Relaxed surfaces of HgCrO4 (Cmcm)

Miller indices refer to the conventional cell with roughly a = 5.7 Å, b = 8.8 Å, c = 7.1 Å. A slab's termination, or an adsorbate's site, needn't be the most stable one. Unless it was free, the lattice is the bulk crystal's, which may come from another functional.

A (112) slab with H2O added as an adsorbate (6 Cr, 2 H, 6 Hg and 25 O atoms), relaxed in r2SCAN with the first 24 atoms held:
39
Lattice="5.2533 0 0 -0.9962 11.9667 0 0 0 23.5273" pbc="T T F"
O -0.403 10.772 5.499
O 2.732 11.695 6.679
Cr 4.234 11.144 6.89
O 4.741 5.74 7.082
O 3.931 3.119 7.161
Hg 2.473 1.655 7.467
Hg 4.392 7.711 7.523
O 0.851 0.394 7.651
O 4.169 9.717 7.903
Cr 4.741 4.317 7.993
O 1.02 3.834 8.303
O 2.35 6.986 8.754
O 4.035 4.58 9.409
O 0.025 7.883 9.743
O 2.729 1.68 9.907
Cr 1.582 7.377 10.119
O 0.911 11.106 10.139
Hg 2.129 3.855 10.514
Hg 4.257 9.838 10.514
Cr 2.675 0.333 10.908
O 2.35 8.571 10.888
O 1.528 6.03 11.121
O 3.236 11.794 11.284
O 0.222 3.131 11.619
O 1.959 0.724 12.289
O 3.174 3.939 12.677
O 4.044 7.385 12.847
Cr 4.71 3.379 13.013
O -0.576 10.033 13.067
Hg 2.116 6.035 13.354
Hg 5.189 0.015 13.479
Cr -0.444 8.454 13.795
O 4.647 1.941 13.906
O 0.223 4.529 13.877
O 1.131 7.994 13.889
H 4.105 5.334 15.079
O 4.161 8.401 15.25
O 3.279 5.764 15.365
H 3.539 6.688 15.569

A (112) slab with H2O added as an adsorbate (6 Cr, 2 H, 6 Hg and 25 O atoms), relaxed in r2SCAN with the first 24 atoms held:
39
Lattice="5.2533 0 0 -0.9962 11.9667 0 0 0 23.5273" pbc="T T F"
O -0.403 10.772 5.499
O 2.732 11.695 6.679
Cr 4.234 11.144 6.89
O 4.741 5.74 7.082
O 3.931 3.119 7.161
Hg 2.473 1.655 7.467
Hg 4.392 7.711 7.523
O 0.851 0.394 7.651
O 4.169 9.717 7.903
Cr 4.741 4.317 7.993
O 1.02 3.834 8.303
O 2.35 6.986 8.754
O 4.035 4.58 9.409
O 0.025 7.883 9.743
O 2.729 1.68 9.907
Cr 1.582 7.377 10.119
O 0.911 11.106 10.139
Hg 2.129 3.855 10.514
Hg 4.257 9.838 10.514
Cr 2.675 0.333 10.908
O 2.35 8.571 10.888
O 1.528 6.03 11.121
O 3.236 11.794 11.284
O 0.222 3.131 11.619
O 1.926 0.68 12.282
O 3.253 3.953 12.721
Cr 4.784 3.434 13.037
O -0.688 9.917 13.067
O 3.563 7.295 13.314
Hg 1.905 6.033 13.516
Hg 4.054 11.964 13.516
O 0.376 4.62 13.849
H 1.447 10.541 13.772
O 4.752 2.029 13.946
Cr 4.433 8.508 14.069
O 0.675 7.961 14.363
O 1.933 10.942 14.507
H 2.237 10.182 15.032
O 3.738 8.93 15.426

A (112) slab with NH3 added as an adsorbate (6 Cr, 3 H, 6 Hg, 1 N and 24 O atoms), relaxed in r2SCAN with the first 24 atoms held:
40
Lattice="5.2533 0 0 -0.9962 11.9667 0 0 0 23.5273" pbc="T T F"
O -0.403 10.772 5.499
O 2.732 11.695 6.679
Cr 4.234 11.144 6.89
O 4.741 5.74 7.082
O 3.931 3.119 7.161
Hg 2.473 1.655 7.467
Hg 4.392 7.711 7.523
O 0.851 0.394 7.651
O 4.169 9.717 7.903
Cr 4.741 4.317 7.993
O 1.02 3.834 8.303
O 2.35 6.986 8.754
O 4.035 4.58 9.409
O 0.025 7.883 9.743
O 2.729 1.68 9.907
Cr 1.582 7.377 10.119
O 0.911 11.106 10.139
Hg 2.129 3.855 10.514
Hg 4.257 9.838 10.514
Cr 2.675 0.333 10.908
O 2.35 8.571 10.888
O 1.528 6.03 11.121
O 3.236 11.794 11.284
O 0.222 3.131 11.619
O 1.963 0.725 12.288
O 3.131 3.81 12.639
O 4.166 7.391 12.839
Cr 4.678 3.337 13.008
O -0.612 10.06 13.011
Hg 2.09 6.116 13.205
Hg 5.172 0.012 13.482
Cr -0.432 8.516 13.809
O 4.654 1.916 13.944
O 0.102 4.511 13.894
O 1.15 8.169 13.982
H 3.758 5.294 15.097
N 2.915 5.855 15.204
O 4.108 8.481 15.238
H 3.171 6.795 15.52
H 2.263 5.411 15.836

A (112) slab with NH3 added as an adsorbate (6 Cr, 3 H, 6 Hg, 1 N and 24 O atoms), relaxed in r2SCAN with the first 24 atoms held:
40
Lattice="5.2533 0 0 -0.9962 11.9667 0 0 0 23.5273" pbc="T T F"
O -0.403 10.772 5.499
O 2.732 11.695 6.679
Cr 4.234 11.144 6.89
O 4.741 5.74 7.082
O 3.931 3.119 7.161
Hg 2.473 1.655 7.467
Hg 4.392 7.711 7.523
O 0.851 0.394 7.651
O 4.169 9.717 7.903
Cr 4.741 4.317 7.993
O 1.02 3.834 8.303
O 2.35 6.986 8.754
O 4.035 4.58 9.409
O 0.025 7.883 9.743
O 2.729 1.68 9.907
Cr 1.582 7.377 10.119
O 0.911 11.106 10.139
Hg 2.129 3.855 10.514
Hg 4.257 9.838 10.514
Cr 2.675 0.333 10.908
O 2.35 8.571 10.888
O 1.528 6.03 11.121
O 3.236 11.794 11.284
O 0.222 3.131 11.619
O 1.922 0.7 12.333
O 3.221 4.221 12.684
O 0.074 9.759 12.701
Cr 4.761 3.528 13.034
O 4.447 7.241 12.972
Hg 0.166 0.044 13.355
Hg 2.385 6.044 13.374
Cr 0.032 8.401 13.703
H 2.137 10.695 13.785
O 4.569 2.157 13.911
O 0.4 4.569 13.859
O 1.592 7.847 14.052
N 2.867 10.957 14.446
H 3.285 10.097 14.836
O -0.68 8.847 15.07
H 2.467 11.531 15.177

A (112) slab (6 Cr, 6 Hg and 24 O atoms), relaxed in r2SCAN with the first 24 atoms held:
36
Lattice="5.2533 0 0 -0.9962 11.9667 0 0 0 23.5273" pbc="T T F"
O -0.403 10.772 5.499
O 2.732 11.695 6.679
Cr 4.234 11.144 6.89
O 4.741 5.74 7.082
O 3.931 3.119 7.161
Hg 2.473 1.655 7.467
Hg 4.392 7.711 7.523
O 0.851 0.394 7.651
O 4.169 9.717 7.903
Cr 4.741 4.317 7.993
O 1.02 3.834 8.303
O 2.35 6.986 8.754
O 4.035 4.58 9.409
O 0.025 7.883 9.743
O 2.729 1.68 9.907
Cr 1.582 7.377 10.119
O 0.911 11.106 10.139
Hg 2.129 3.855 10.514
Hg 4.257 9.838 10.514
Cr 2.675 0.333 10.908
O 2.35 8.571 10.888
O 1.528 6.03 11.121
O 3.236 11.794 11.284
O 0.222 3.131 11.619
O 1.949 0.696 12.292
O 3.238 3.87 12.732
Cr 4.772 3.39 13.037
O 4.347 9.959 13.121
O 3.403 7.316 13.376
Hg 4.123 11.962 13.505
Hg 1.78 6.055 13.561
O 4.777 1.965 13.946
O 0.327 4.588 13.869
Cr 4.279 8.532 14.135
O 0.527 7.978 14.352
O 3.663 8.909 15.525

A (112) slab (6 Cr, 6 Hg and 24 O atoms), relaxed in HSE06+D4 with the first 24 atoms held:
36
Lattice="5.2533 0 0 -0.9962 11.9667 0 0 0 23.5273" pbc="T T F"
O -0.403 10.772 5.499
O 2.732 11.695 6.679
Cr 4.234 11.144 6.89
O 4.741 5.74 7.082
O 3.931 3.119 7.161
Hg 2.473 1.655 7.467
Hg 4.392 7.711 7.523
O 0.851 0.394 7.651
O 4.169 9.717 7.903
Cr 4.741 4.317 7.993
O 1.02 3.834 8.303
O 2.35 6.986 8.754
O 4.035 4.58 9.409
O 0.025 7.883 9.743
O 2.729 1.68 9.907
Cr 1.582 7.377 10.119
O 0.911 11.106 10.139
Hg 2.129 3.855 10.514
Hg 4.257 9.838 10.514
Cr 2.675 0.333 10.908
O 2.35 8.571 10.888
O 1.528 6.03 11.121
O 3.236 11.794 11.284
O 0.222 3.131 11.619
O 1.96 0.691 12.272
O 3.269 3.848 12.726
Cr 4.785 3.386 13.023
O 4.314 9.965 13.145
O 3.364 7.338 13.405
Hg 5.114 0.001 13.506
Hg 1.762 6.061 13.561
O 0.33 4.581 13.839
O 4.799 1.974 13.924
Cr 4.249 8.541 14.142
O 0.481 7.994 14.336
O 3.656 8.912 15.525

A (112) slab with H2O added as an adsorbate (6 Cr, 2 H, 6 Hg and 25 O atoms), relaxed in HSE06+D4 with the first 24 atoms held:
39
Lattice="5.2533 0 0 -0.9962 11.9667 0 0 0 23.5273" pbc="T T F"
O -0.403 10.772 5.499
O 2.732 11.695 6.679
Cr 4.234 11.144 6.89
O 4.741 5.74 7.082
O 3.931 3.119 7.161
Hg 2.473 1.655 7.467
Hg 4.392 7.711 7.523
O 0.851 0.394 7.651
O 4.169 9.717 7.903
Cr 4.741 4.317 7.993
O 1.02 3.834 8.303
O 2.35 6.986 8.754
O 4.035 4.58 9.409
O 0.025 7.883 9.743
O 2.729 1.68 9.907
Cr 1.582 7.377 10.119
O 0.911 11.106 10.139
Hg 2.129 3.855 10.514
Hg 4.257 9.838 10.514
Cr 2.675 0.333 10.908
O 2.35 8.571 10.888
O 1.528 6.03 11.121
O 3.236 11.794 11.284
O 0.222 3.131 11.619
O 1.967 0.717 12.267
O 3.195 3.931 12.655
O 4.042 7.413 12.883
Cr 4.711 3.365 12.995
O -0.563 10.027 13.11
Hg 2.12 6.017 13.34
Hg 4.189 11.965 13.492
Cr -0.435 8.45 13.824
O 4.637 1.929 13.862
O 0.217 4.486 13.864
O 1.117 7.97 13.899
H 4.105 5.309 15.073
O 3.286 5.76 15.336
O 4.189 8.39 15.268
H 3.555 6.676 15.544

A (112) slab with H2O added as an adsorbate (6 Cr, 2 H, 6 Hg and 25 O atoms), relaxed in HSE06+D4 with the first 24 atoms held:
39
Lattice="5.2533 0 0 -0.9962 11.9667 0 0 0 23.5273" pbc="T T F"
O -0.403 10.772 5.499
O 2.732 11.695 6.679
Cr 4.234 11.144 6.89
O 4.741 5.74 7.082
O 3.931 3.119 7.161
Hg 2.473 1.655 7.467
Hg 4.392 7.711 7.523
O 0.851 0.394 7.651
O 4.169 9.717 7.903
Cr 4.741 4.317 7.993
O 1.02 3.834 8.303
O 2.35 6.986 8.754
O 4.035 4.58 9.409
O 0.025 7.883 9.743
O 2.729 1.68 9.907
Cr 1.582 7.377 10.119
O 0.911 11.106 10.139
Hg 2.129 3.855 10.514
Hg 4.257 9.838 10.514
Cr 2.675 0.333 10.908
O 2.35 8.571 10.888
O 1.528 6.03 11.121
O 3.236 11.794 11.284
O 0.222 3.131 11.619
O 1.937 0.68 12.258
O 3.282 3.936 12.712
Cr 4.792 3.423 13.021
O -0.73 9.916 13.084
O 3.51 7.316 13.336
Hg 1.885 6.024 13.511
Hg 4.012 11.957 13.51
O 0.381 4.595 13.826
H 1.404 10.494 13.83
O 4.757 2.025 13.914
Cr 4.393 8.51 14.071
O 0.617 7.962 14.34
O 1.913 10.92 14.53
H 2.233 10.184 15.072
O 3.731 8.923 15.427

A (112) slab with NH3 added as an adsorbate (6 Cr, 3 H, 6 Hg, 1 N and 24 O atoms), relaxed in HSE06+D4 with the first 24 atoms held:
40
Lattice="5.2533 0 0 -0.9962 11.9667 0 0 0 23.5273" pbc="T T F"
O -0.403 10.772 5.499
O 2.732 11.695 6.679
Cr 4.234 11.144 6.89
O 4.741 5.74 7.082
O 3.931 3.119 7.161
Hg 2.473 1.655 7.467
Hg 4.392 7.711 7.523
O 0.851 0.394 7.651
O 4.169 9.717 7.903
Cr 4.741 4.317 7.993
O 1.02 3.834 8.303
O 2.35 6.986 8.754
O 4.035 4.58 9.409
O 0.025 7.883 9.743
O 2.729 1.68 9.907
Cr 1.582 7.377 10.119
O 0.911 11.106 10.139
Hg 2.129 3.855 10.514
Hg 4.257 9.838 10.514
Cr 2.675 0.333 10.908
O 2.35 8.571 10.888
O 1.528 6.03 11.121
O 3.236 11.794 11.284
O 0.222 3.131 11.619
O 1.971 0.716 12.265
O 3.147 3.799 12.609
O 4.2 7.413 12.865
Cr 4.677 3.335 12.987
O -0.634 10.06 13.063
Hg 2.118 6.099 13.169
Hg 5.157 0.015 13.496
Cr -0.411 8.519 13.837
O 4.648 1.924 13.913
O 0.084 4.49 13.872
O 1.157 8.201 13.977
H 3.736 5.291 15.091
N 2.902 5.87 15.158
O 4.154 8.443 15.261
H 3.172 6.814 15.454
H 2.234 5.462 15.796
